Relaxed structures: P63/mmc Hf(0001) on P63/mmc MoTe2(0001)

4 cells of Hf(0001) on 3 of MoTe2(0001), with [2-1-10] along [1-100]; the film is strained by −3.5% and −3.5% in the plane and +1.3% along its normal. The learned potential PET-MAD placed the film on the substrate, for up to three pairs of terminations. DFT then relaxed up to 6 Å on each side of the interface, with the rest of the substrate held and the rest of the film rigid, and the same atoms of each slab alone.

The strained slab of P63/mmc Hf(0001) alone (Hf20), relaxed in r2SCAN+rVV10:
20
Lattice="0 6.1415 0 -5.3187 -3.0708 0 0 0 24" pbc="T T F"
Hf -4.411 0.509 6.95
Hf -4.411 3.581 6.95
Hf -1.752 2.045 6.951
Hf -1.752 5.115 6.95
Hf -5.299 -1.029 9.362
Hf -2.64 0.506 9.362
Hf -5.299 2.042 9.361
Hf -2.64 3.577 9.362
Hf -4.411 0.51 12.001
Hf -1.752 2.046 12.001
Hf -4.411 3.581 12.001
Hf -1.752 5.116 12.001
Hf -5.3 -1.032 14.591
Hf -2.641 0.503 14.591
Hf -5.3 2.039 14.591
Hf -2.641 3.574 14.591
Hf -4.42 0.492 17.06
Hf -1.76 2.027 17.06
Hf -4.42 3.563 17.06
Hf -1.76 5.098 17.06
